Crystal record: NaLiZnSeS (Cm)

This crystal was modelled from NaLiZnSe2 (P3m1; itself a constructed crystal) by replacing 50% of the Se by S in an ordered pattern.

Method
We optimised the atoms and lattice with plane-wave PBEsol in our DFT code, keeping the symmetry. We then ran G0W0@PBE (VASP) on the result.

Computing times, on virtual CPUs of a shared AMD EPYC server
Method | k-points | One run
PBEsol (our DFT code) | 7×7×7 | 2.1 min on 1 CPU
r2SCAN (our DFT code) | 7×7×7 | 1.8 min on 1 CPU
DD-r2SCANH (our DFT code) | 4×4×4 | 2 min on 2 CPUs
HSE06 (our DFT code) | 4×4×4 | 1.8 min on 2 CPUs
G0W0@PBE (VASP) | 3×3×3 | not given
evGW0@r2SCAN (VASP) | 3×3×3 | not given
One run is the wall time to compute the 10-atom cell from scratch, at fixed geometry with those k-points, plus any analysis of its bands, orbitals and charges, which differs between methods. One run of DD-r2SCANH (our DFT code) leaves out the run for its permittivity. Semilocal runs correct the energies, forces and stresses of HSE06 (our DFT code) for a coarse k-mesh, and a single run's time leaves them out.

The G0W0@PBE gap is rough, as its basis and k-mesh aren't fully converged. The formation energy's elemental references include the S8 molecule.

Structure
{"space_group": "Cm (No. 8)", "abc_angstrom": [15.422, 4.011, 6.952], "angles": [90, 116.71, 90], "sites": [["Li", "2a", 0.3345, 0, 0.9943], ["Li", "2a", 0.8328, 0, 0.506], ["Na", "2a", 0.9986, 0, 0.9852], ["Na", "2a", 0.5035, 0, 0.517], ["Zn", "2a", 0.7084, 0, 0.0363], ["Zn", "2a", 0.2085, 0, 0.5476], ["S", "2a", 0.1498, 0, 0.8162], ["Se", "2a", 0.6419, 0, 0.3087], ["Se", "2a", 0.8831, 0, 0.217], ["S", "2a", 0.3758, 0, 0.7085]]}

Properties
Method | Band gap (eV) | Formation energy (eV/atom) | Volume per atom (Å³) | Mean static permittivity
PBEsol | 1.36 | −1.032 | 19.21 | 10.1
G0W0@PBE | 2.91 | n/a | n/a | n/a

In PBEsol the gap is direct in this ordered cell; the valence edge is mainly Se p and S p. The self-consistent evGW0@r2SCAN in the program VASP gives a band gap of 3.38 eV. Local-orbital optB88-vdW in the program CP2K has no result, as its relaxation didn't settle in 14 steps. TM in the program VASP has no result, as its relaxation didn't settle in 14 steps.

Stability
At 0 K, PBEsol finds no imaginary vibration at the zone centre. Its PBEsol energy of mixing from NaLiZnSe2 and NaLiZnS2 in the P3m1 structure is +5 meV/atom.